Relaxed surfaces of Mn3CoAs3 (Pnma)

Miller indices refer to the conventional cell with roughly a = 6.7 Å, b = 5.6 Å, c = 11.6 Å. A slab's termination, or an adsorbate's site, needn't be the most stable one. Unless it was free, the lattice is the bulk crystal's, which may come from another functional.

A (011) slab (36 As, 12 Co and 36 Mn atoms, net moment 143.8 μB), relaxed in r2SCAN with the first 32 atoms held:
84
Lattice="6.7454 0 0 0 12.9604 0 0 0 29.1744" pbc="T T F"
Mn 6.722 4.74 11.828
Mn 3.396 11.22 11.828
As 1.097 2.368 12.243
As 2.275 8.848 12.243
Mn 0 0 12.668
Mn 3.373 6.48 12.668
As 4.47 4.112 13.093
As 5.648 10.592 13.093
Mn 3.349 1.74 13.508
Mn 0.023 8.22 13.508
As 1.06 5.793 13.912
As 2.313 12.274 13.912
Mn 6.722 3.503 14.367
Mn 3.396 9.983 14.367
As 5.523 1.036 14.751
Co 1.095 1.095 14.78
As 4.595 7.516 14.751
Co 2.277 7.575 14.78
Mn 3.373 5.237 15.22
Mn 0 11.717 15.22
Co 4.468 2.899 15.659
As 2.15 2.958 15.688
As 1.223 9.438 15.688
Co 5.65 9.379 15.659
Mn 3.349 0.491 16.072
Mn 0.023 6.971 16.072
As 5.685 4.681 16.527
As 4.433 11.161 16.527
Mn 6.722 2.254 16.931
Mn 3.396 8.734 16.931
As 2.275 6.362 17.346
As 1.097 12.842 17.346
As 0.98 4.592 7.425
As 2.393 11.073 7.425
Mn 6.743 2.329 7.663
Mn 3.375 8.809 7.663
As 5.68 0.011 8.176
As 4.439 6.491 8.176
Mn 3.224 4.3 8.41
Mn 0.148 10.78 8.41
As 2.317 1.875 8.659
As 1.056 8.355 8.659
Mn 0.004 6.078 9.199
Mn 3.369 12.558 9.199
As 5.442 3.449 9.573
As 4.676 9.929 9.573
Co 1.036 3.554 9.802
Co 2.337 10.034 9.802
Mn 0.089 1.214 10.179
Mn 3.284 7.694 10.179
Co 4.471 5.397 10.473
Co 5.647 11.877 10.473
As 2.132 5.442 10.638
As 1.241 11.923 10.638
Mn 3.327 2.945 10.961
Mn 0.045 9.426 10.961
As 4.447 0.674 11.432
As 5.671 7.154 11.432
Mn 3.483 3.988 17.775
Mn 6.636 10.468 17.775
As 4.515 1.581 18.284
As 5.603 8.062 18.284
Mn 0.02 5.706 18.562
Mn 3.353 12.186 18.562
As 1.213 3.319 18.956
As 2.16 9.799 18.956
Mn 0.151 1.157 19.484
Mn 3.221 7.637 19.484
Co 2.269 5.253 19.647
Co 1.104 11.734 19.647
As 4.562 5.019 20.009
As 5.556 11.499 20.009
Mn 3.331 2.769 20.427
Mn 0.042 9.249 20.427
Co 4.542 0.551 20.477
Co 5.576 7.031 20.477
As 2.334 0.239 21.046
Mn 0.058 4.281 21.025
As 1.039 6.719 21.046
Mn 3.315 10.762 21.025
As 5.752 2.074 21.729
As 4.366 8.554 21.729
Mn 3.315 6.295 21.822
Mn 0.058 12.775 21.822

A (011) slab (36 As, 12 Co and 36 Mn atoms, net moment 143.9 μB), relaxed in r2SCAN with the first 34 atoms held:
84
Lattice="6.7454 0 0 0 12.9604 0 0 0 29.5897" pbc="T T F"
Mn 6.722 4.74 11.828
Mn 3.396 11.22 11.828
As 1.097 2.368 12.243
As 2.275 8.848 12.243
Mn 0 0 12.668
Mn 3.373 6.48 12.668
As 4.47 4.112 13.093
As 5.648 10.592 13.093
Mn 3.349 1.74 13.508
Mn 0.023 8.22 13.508
As 1.06 5.793 13.912
As 2.313 12.274 13.912
Mn 6.722 3.503 14.367
Mn 3.396 9.983 14.367
As 5.523 1.036 14.751
Co 1.095 1.095 14.78
As 4.595 7.516 14.751
Co 2.277 7.575 14.78
Mn 3.373 5.237 15.22
Mn 0 11.717 15.22
Co 4.468 2.899 15.659
As 2.15 2.958 15.688
As 1.223 9.438 15.688
Co 5.65 9.379 15.659
Mn 3.349 0.491 16.072
Mn 0.023 6.971 16.072
As 5.685 4.681 16.527
As 4.433 11.161 16.527
Mn 6.722 2.254 16.931
Mn 3.396 8.734 16.931
As 2.275 6.362 17.346
As 1.097 12.842 17.346
Mn 3.373 3.994 17.771
Mn 0 10.474 17.771
As 0.992 4.58 7.427
Mn 0.002 2.325 7.655
Mn 3.419 8.656 7.719
As 5.683 0.014 8.101
As 4.481 6.423 8.168
Mn 3.225 4.276 8.436
Mn 0.12 10.797 8.484
As 2.328 1.867 8.639
As 1.098 8.43 8.563
Mn 0.055 6.121 9.185
Mn 3.45 12.625 9.276
As 4.49 10.033 9.494
As 5.457 3.434 9.571
Co 1.053 3.532 9.809
Co 2.242 9.891 9.986
Mn 0.039 1.197 10.174
Mn 3.383 7.638 10.216
Co 4.481 5.337 10.536
As 1.303 11.912 10.532
As 2.134 5.441 10.631
Co 5.664 11.807 10.588
Mn 6.658 9.405 10.946
Mn 3.337 2.918 10.956
As 5.675 7.132 11.437
As 4.456 0.68 11.481
As 4.49 1.599 18.301
As 5.62 8.086 18.254
Mn 3.345 12.185 18.548
Mn 0.063 5.714 18.572
As 1.146 3.315 18.962
As 2.212 9.804 18.986
Mn 0.14 1.146 19.485
Mn 3.203 7.589 19.5
Co 1.117 11.731 19.652
Co 2.271 5.178 19.812
As 4.63 5.049 19.916
As 5.57 11.507 19.967
Co 4.527 0.517 20.447
Co 5.58 7.065 20.424
Mn 0.042 9.286 20.401
Mn 3.354 2.771 20.493
As 1.056 6.895 20.979
Mn 3.349 10.798 21.039
As 2.328 0.241 21.056
Mn 0.006 4.316 21.151
As 5.721 2.024 21.714
As 4.415 8.598 21.687
Mn 0.05 12.763 21.814
Mn 3.383 6.294 21.933
As 2.235 4.139 22.239

A (110) slab (36 As, 12 Co and 36 Mn atoms, net moment 146.8 μB), relaxed in r2SCAN with the first 28 atoms held:
84
Lattice="8.8162 0 0 0 11.6511 0 0 0 25.9449" pbc="T T F"
As 4.305 0.072 11.483
Co 8.74 1.91 11.506
As 4.334 3.883 11.507
As 4.43 7.669 11.588
Mn 6.989 0 11.887
Mn 2.567 1.932 11.866
Mn 6.966 3.893 11.877
Mn 2.581 5.826 11.887
Mn 7.011 7.758 11.896
Mn 2.594 9.719 11.907
As 0.731 3.982 12.185
As 0.827 7.768 12.266
Co 5.237 9.741 12.267
As 0.856 11.579 12.29
As 6.914 1.943 13.679
Co 2.505 3.916 13.678
As 6.886 5.753 13.655
As 7.01 9.807 13.76
Mn 0.731 1.932 14.048
Mn 5.148 3.893 14.038
Mn 5.161 0 14.058
Mn 0.753 5.826 14.058
Mn 5.174 7.758 14.079
Mn 0.775 9.719 14.068
As 3.312 1.844 14.357
Co 7.817 7.735 14.439
As 3.408 9.708 14.438
As 3.436 5.898 14.462
As 8.174 0.032 7.134
As 8.173 7.79 7.097
As 7.898 3.888 7.337
Mn 6.399 1.826 7.526
Mn 1.792 3.796 7.54
As 4.549 3.897 7.504
Mn 6.267 9.669 7.498
Co 3.431 1.919 7.585
Mn 6.44 5.995 7.631
Mn 1.853 7.865 7.582
Mn 1.85 11.626 7.582
As 4.528 11.572 7.635
As 4.4 7.783 7.948
Co 8.676 9.726 8.233
As 1.762 5.739 9.185
As 1.807 1.94 9.315
Co 6.156 3.914 9.294
As 1.829 9.816 9.391
Mn 4.369 5.728 9.602
Mn 8.796 0.099 9.725
Mn 0.002 3.926 9.736
Mn 0.001 7.603 9.705
Mn 4.435 9.826 9.658
Mn 4.426 1.932 9.768
Co 2.718 7.734 10.042
As 6.971 1.854 10.061
As 7.115 9.702 10.057
As 7.067 5.877 10.183
As 0.675 0.052 15.762
Co 5.024 1.909 15.903
As 0.626 3.876 15.887
As 0.77 7.68 15.884
Mn 7.74 1.778 16.24
Mn 7.762 5.925 16.22
Mn 3.315 7.757 16.177
Mn 7.739 9.752 16.209
Mn 3.307 4 16.287
Mn 3.372 11.554 16.343
As 5.913 3.991 16.553
As 5.934 7.765 16.63
Co 1.585 9.739 16.65
As 5.98 11.565 16.76
Co 7.882 3.901 17.712
As 3.342 1.957 17.996
Mn 1.301 0.169 18.314
As 3.214 5.747 18.31
Mn 5.889 2.039 18.363
Mn 1.475 3.843 18.446
Mn 5.891 5.8 18.363
Mn 1.343 7.651 18.419
Co 4.311 7.745 18.36
Mn 5.949 9.622 18.405
As 3.192 9.722 18.441
As 8.66 9.713 18.608
As 8.385 1.964 18.848
As 8.383 5.857 18.811

A (010) slab (24 As, 8 Co and 24 Mn atoms, net moment 95.8 μB), relaxed in r2SCAN with the first 22 atoms held:
56
Lattice="6.7454 0 0 0 11.6511 0 0 0 25.6473" pbc="T T F"
As 5.523 1.844 11.404
Co 1.095 1.91 11.404
Co 4.468 3.916 11.404
As 2.15 3.982 11.404
As 5.685 5.898 11.404
As 2.275 7.768 11.404
As 5.648 9.708 11.404
As 2.313 11.579 11.404
Mn 0 0 12.824
Mn 3.349 1.932 12.831
Mn 6.722 3.893 12.831
Mn 3.373 5.826 12.824
Mn 0.023 7.758 12.817
Mn 3.396 9.719 12.817
As 4.433 0.072 14.243
As 1.097 1.943 14.243
As 4.47 3.883 14.243
As 1.06 5.753 14.243
Co 2.277 7.735 14.243
As 4.595 7.669 14.243
Co 5.65 9.741 14.243
As 1.223 9.807 14.243
Mn 3.69 9.683 7.299
Mn 0.082 0.143 7.377
Mn 6.743 7.885 7.354
As 1.334 9.828 8.242
As 4.55 0.132 8.285
As 1.1 5.943 8.421
As 4.542 7.619 8.399
As 1.117 1.967 8.817
Co 5.731 9.713 8.843
As 4.529 3.83 8.928
Co 2.296 7.846 8.899
Mn 0.093 4.056 9.837
Mn 3.421 1.805 9.862
Mn 3.344 5.774 9.906
Mn 3.483 9.857 10.016
Mn 6.681 7.692 10.052
Mn 6.736 11.643 10.079
Mn 3.437 1.866 15.596
Mn 6.635 4.032 15.632
Mn 3.382 5.817 15.568
Mn 0.028 11.599 15.741
Mn 6.697 7.631 15.786
Mn 3.28 9.882 15.81
Co 1.077 2.021 16.749
As 5.589 9.655 16.719
Co 4.387 3.888 16.805
As 2.256 7.793 16.83
As 2.272 0.117 17.226
As 5.577 1.793 17.248
As 2.039 4.002 17.406
As 5.568 5.958 17.363
Mn 3.375 2.06 18.293
Mn 6.428 3.857 18.348
Mn 3.29 5.968 18.271

A (111) slab (36 As, 12 Co and 36 Mn atoms, net moment 144.4 μB), relaxed in r2SCAN with the first 32 atoms held:
84
Lattice="8.8162 0 0 3.6552 12.4343 0 0 0 26.8125" pbc="T T F"
As 4.386 4.385 11.169
As 10.718 10.481 11.21
Mn 0 0 11.533
Mn 6.236 6.217 11.533
As 1.753 1.953 11.856
As 8.085 8.049 11.897
Mn 4.386 1.814 12.199
Mn 10.666 8.024 12.217
As 6.967 1.623 12.457
Co 6.16 3.802 12.544
As 4.482 7.905 12.567
Mn 8.803 3.655 12.874
Mn 6.249 9.858 12.912
As 1.725 5.532 13.165
As 7.961 11.885 13.215
Co 8.892 9.753 13.257
Mn 4.408 5.459 13.568
Mn 10.644 11.676 13.568
Co 8.74 1.164 13.878
As 4.511 11.467 13.92
As 7.091 5.386 13.971
Mn 2.567 1.059 14.224
Mn 8.83 7.262 14.262
As 4.334 3.012 14.569
Co 2.656 7.115 14.592
As 10.665 9.294 14.679
Mn 6.966 2.893 14.919
Mn 4.43 9.103 14.937
As 9.547 2.868 15.239
As 7.063 8.964 15.28
Mn 2.581 4.7 15.603
Mn 8.816 10.917 15.603
As 5.697 11.987 7.299
Mn 3.708 1.45 7.501
As 3.012 9.581 7.821
As 5.365 3.359 7.875
As 1.893 3.273 8.146
Mn 5.665 9.594 8.079
Mn 8.052 3.318 8.215
As 8.105 9.399 8.648
Mn 3.797 5.194 8.791
Mn 10.095 11.197 8.824
Co 3.994 11.427 8.772
Co 9.704 5.169 8.878
As 5.526 7.093 8.947
As 8.035 0.938 9.138
Mn 1.876 0.897 9.51
Mn 8.102 7.035 9.471
As 4.587 0.491 9.719
Co 3.619 2.685 9.766
As 10.789 6.93 9.758
Mn 3.69 8.804 10.115
Mn 6.242 2.518 10.17
As 8.035 4.583 10.453
Co 6.325 8.704 10.526
As 5.402 10.86 10.578
Mn 1.862 4.363 10.929
Mn 8.039 10.675 10.886
As 6.874 0.445 15.98
As 4.34 6.636 16.103
Mn 6.999 6.512 16.191
Mn 0.753 0.249 16.278
Co 2.588 2.287 16.539
As 3.344 0.05 16.644
As 9.633 6.362 16.771
Mn 5.157 2.281 17.024
Mn 2.52 8.491 17.005
As 6.887 4.043 17.141
Co 5.445 8.364 17.124
As 4.326 10.335 17.452
Mn 9.646 3.937 17.682
Co 8.993 12.202 17.747
Mn 7.058 10.155 17.806
As 3.345 3.878 18.233
Mn 5.189 5.583 18.196
As 9.673 10.076 18.221
Co 7.909 5.683 18.319
Mn 11.451 12.068 18.408
As 0.798 1.505 18.669
Mn 9.056 7.805 18.758
Mn 3.326 1.397 18.92
As 6.639 7.553 18.935
Mn 7.581 2.95 19.257
As 5.78 1.264 19.448

A (012) slab (36 As, 12 Co and 36 Mn atoms, net moment 148.1 μB), relaxed in r2SCAN with the first 34 atoms held:
84
Lattice="6.7454 0 0 0 16.268 0 0 0 27.1509" pbc="T T F"
Mn 6.722 6.755 11.206
Mn 3.396 14.879 11.216
As 1.06 9.073 11.492
As 4.433 1.042 11.593
Mn 3.349 3.36 11.88
Mn 0.023 11.504 11.87
Co 4.468 5.776 12.243
As 5.648 13.886 12.219
As 2.15 5.823 12.289
Mn 0 0 12.559
Mn 3.373 8.134 12.559
As 4.595 10.445 12.829
As 1.097 2.382 12.899
Co 2.277 10.492 12.875
Mn 6.722 4.765 13.248
Mn 3.396 12.908 13.238
As 2.313 15.226 13.525
As 5.685 7.195 13.626
Mn 3.349 1.389 13.902
Mn 0.023 9.513 13.912
As 4.47 3.771 14.252
Co 5.65 11.929 14.275
As 1.223 11.976 14.321
Mn 3.373 6.153 14.592
Mn 0 14.287 14.592
As 5.523 0.33 14.862
Co 1.095 0.377 14.908
As 2.275 8.535 14.931
Mn 6.722 2.793 15.271
Mn 3.396 10.918 15.281
As 1.06 5.111 15.558
As 4.433 13.349 15.659
Mn 0.023 7.542 15.935
Mn 3.349 15.666 15.945
As 1.064 13.269 7.351
Mn 0.213 10.982 7.666
Mn 0.01 15.527 7.926
As 2.261 9.623 7.971
As 5.689 1.504 8.214
Co 4.555 9.509 8.406
Mn 3.214 12.011 8.411
Mn 0.045 3.833 8.516
As 4.431 14.548 8.585
As 1.025 6.12 8.914
Mn 0.122 8.581 9.124
Co 2.223 14.264 9.055
Mn 3.46 0.752 9.197
As 2.377 3.071 9.317
As 5.45 11.232 9.628
Mn 3.254 5.473 9.849
Mn 6.572 13.425 9.755
As 4.507 7.711 10.07
As 1.287 15.995 10.192
Co 5.661 15.802 10.274
Mn 3.206 10.067 10.473
Mn 0.015 1.951 10.555
As 5.447 4.338 10.679
As 2.206 12.558 10.803
Co 1.05 4.275 10.914
Co 4.423 1.878 16.237
As 5.579 9.863 16.348
As 2.075 1.815 16.472
Mn 3.387 4.202 16.596
Mn 6.578 12.354 16.678
Co 2.288 6.619 16.877
As 4.66 6.426 16.959
As 1.135 14.71 17.081
Mn 6.627 0.68 17.302
Mn 3.199 8.996 17.396
As 2.077 11.189 17.522
As 5.75 3.082 17.834
Mn 0.087 5.401 17.954
Mn 3.495 13.84 18.027
Co 5.595 8.157 18.096
As 4.398 0.033 18.237
Mn 3.417 2.32 18.635
As 1.058 7.873 18.566
Mn 6.586 10.41 18.74
Co 1.182 12.913 18.745
As 2.316 4.649 18.937
Mn 3.382 6.894 19.225
As 5.633 12.798 19.18
Mn 3.585 11.439 19.485
As 4.436 9.152 19.8
